Relaxed structures: Nb2GeC

In Nb2GeC, every Nb atom was replaced by Ti, V, Ta or W. Each began in the structure of Nb2GeC, and the atoms and the lattice relaxed within its symmetry.

Nb2GeC (P63/mmc), relaxed in optB88-vdW (VASP):
{"group": "P6_3/mmc", "cell": {"a": 3.28, "c": 12.622}, "sites": [["C", "2a", 0, 0, 0], ["Ge", "2c", "1/3", "2/3", 0.25], ["Nb", "4f", "1/3", "2/3", 0.5928]]}

Nb2GeC (P63/mmc), relaxed in vdW-DF2 (VASP):
{"group": "P6_3/mmc", "cell": {"a": 3.346, "c": 12.745}, "sites": [["C", "2a", 0, 0, 0], ["Ge", "2c", "1/3", "2/3", 0.25], ["Nb", "4f", "1/3", "2/3", 0.5918]]}

Nb2GeC (P63/mmc), relaxed in HSE03 (our DFT code):
{"group": "P6_3/mmc", "cell": {"a": 3.236, "c": 12.508}, "sites": [["C", "2a", 0, 0, 0], ["Ge", "2c", "1/3", "2/3", 0.25], ["Nb", "4f", "1/3", "2/3", 0.5921]]}

Ti2GeC (P63/mmc), relaxed in vdW-DF2 (VASP):
{"group": "P6_3/mmc", "cell": {"a": 3.169, "c": 13.146}, "sites": [["C", "2a", 0, 0, 0], ["Ge", "2c", "1/3", "2/3", 0.25], ["Ti", "4f", "1/3", "2/3", 0.5882]]}

Ti2GeC (P63/mmc), relaxed in r2SCAN+SOC (our DFT code):
{"group": "P6_3/mmc", "cell": {"a": 3.086, "c": 12.895}, "sites": [["C", "2a", 0, 0, 0], ["Ge", "2c", "1/3", "2/3", 0.25], ["Ti", "4f", "1/3", "2/3", 0.5894]]}

V2GeC (P63/mmc), relaxed in vdW-DF2 (VASP):
{"group": "P6_3/mmc", "cell": {"a": 3.098, "c": 12.292}, "sites": [["C", "2a", 0, 0, 0], ["Ge", "2c", "1/3", "2/3", 0.25], ["V", "4f", "1/3", "2/3", 0.5866]]}

Ta2GeC (P63/mmc), relaxed in vdW-DF2 (VASP):
{"group": "P6_3/mmc", "cell": {"a": 3.345, "c": 12.619}, "sites": [["C", "2a", 0, 0, 0], ["Ge", "2c", "1/3", "2/3", 0.25], ["Ta", "4f", "1/3", "2/3", 0.5923]]}

Ta2GeC (P63/mmc), relaxed in r2SCAN+SOC (our DFT code):
{"group": "P6_3/mmc", "cell": {"a": 3.25, "c": 12.357}, "sites": [["C", "2a", 0, 0, 0], ["Ge", "2c", "1/3", "2/3", 0.25], ["Ta", "4f", "1/3", "2/3", 0.5933]]}

W2GeC (P63/mmc), relaxed in PBEsol (our DFT code):
{"group": "P6_3/mmc", "cell": {"a": 3.135, "c": 12.348}, "sites": [["C", "2a", 0, 0, 0], ["Ge", "2c", "1/3", "2/3", 0.25], ["W", "4f", "1/3", "2/3", 0.5901]]}

W2GeC (P63/mmc), relaxed in optB88-vdW (VASP):
{"group": "P6_3/mmc", "cell": {"a": 3.187, "c": 12.408}, "sites": [["C", "2a", 0, 0, 0], ["Ge", "2c", "1/3", "2/3", 0.25], ["W", "4f", "1/3", "2/3", 0.5897]]}

W2GeC (P63/mmc), relaxed in vdW-DF2 (VASP):
{"group": "P6_3/mmc", "cell": {"a": 3.283, "c": 12.439}, "sites": [["C", "2a", 0, 0, 0], ["Ge", "2c", "1/3", "2/3", 0.25], ["W", "4f", "1/3", "2/3", 0.5893]]}

W2GeC (P63/mmc), relaxed in r2SCAN+SOC (our DFT code):
{"group": "P6_3/mmc", "cell": {"a": 3.173, "c": 12.205}, "sites": [["C", "2a", 0, 0, 0], ["Ge", "2c", "1/3", "2/3", 0.25], ["W", "4f", "1/3", "2/3", 0.5901]]}

W2GeC (P63/mmc), relaxed in HSE03 (our DFT code):
{"group": "P6_3/mmc", "cell": {"a": 3.149, "c": 12.293}, "sites": [["C", "2a", 0, 0, 0], ["Ge", "2c", "1/3", "2/3", 0.25], ["W", "4f", "1/3", "2/3", 0.5898]]}

W2GeC (P63/mmc), relaxed in HSE06 (our DFT code):
{"group": "P6_3/mmc", "cell": {"a": 3.15, "c": 12.258}, "sites": [["C", "2a", 0, 0, 0], ["Ge", "2c", "1/3", "2/3", 0.25], ["W", "4f", "1/3", "2/3", 0.5899]]}

W2GeC (P63/mmc), held on the lattice of Nb2GeC, relaxed in r2SCAN (our DFT code):
{"group": "P6_3/mmc", "cell": {"a": 3.262, "c": 12.469}, "sites": [["C", "2a", 0, 0, 0], ["Ge", "2c", "1/3", "2/3", 0.25], ["W", "4f", "1/3", "2/3", 0.5875]]}

W2GeC (P63/mmc), held on the lattice of Nb2GeC, relaxed in PBEsol (our DFT code):
{"group": "P6_3/mmc", "cell": {"a": 3.215, "c": 12.563}, "sites": [["C", "2a", 0, 0, 0], ["Ge", "2c", "1/3", "2/3", 0.25], ["W", "4f", "1/3", "2/3", 0.5877]]}

W2GeC (P63/mmc), held on the lattice of Nb2GeC, relaxed in vdW-DF2 (VASP):
{"group": "P6_3/mmc", "cell": {"a": 3.346, "c": 12.749}, "sites": [["C", "2a", 0, 0, 0], ["Ge", "2c", "1/3", "2/3", 0.25], ["W", "4f", "1/3", "2/3", 0.5867]]}

W2GeC (P63/mmc), held on the lattice of Nb2GeC, relaxed in r2SCAN+SOC (our DFT code):
{"group": "P6_3/mmc", "cell": {"a": 3.262, "c": 12.47}, "sites": [["C", "2a", 0, 0, 0], ["Ge", "2c", "1/3", "2/3", 0.25], ["W", "4f", "1/3", "2/3", 0.5874]]}

W2GeC (P63/mmc), held on the lattice of Nb2GeC, relaxed in HSE06 (our DFT code):
{"group": "P6_3/mmc", "cell": {"a": 3.235, "c": 12.486}, "sites": [["C", "2a", 0, 0, 0], ["Ge", "2c", "1/3", "2/3", 0.25], ["W", "4f", "1/3", "2/3", 0.5875]]}
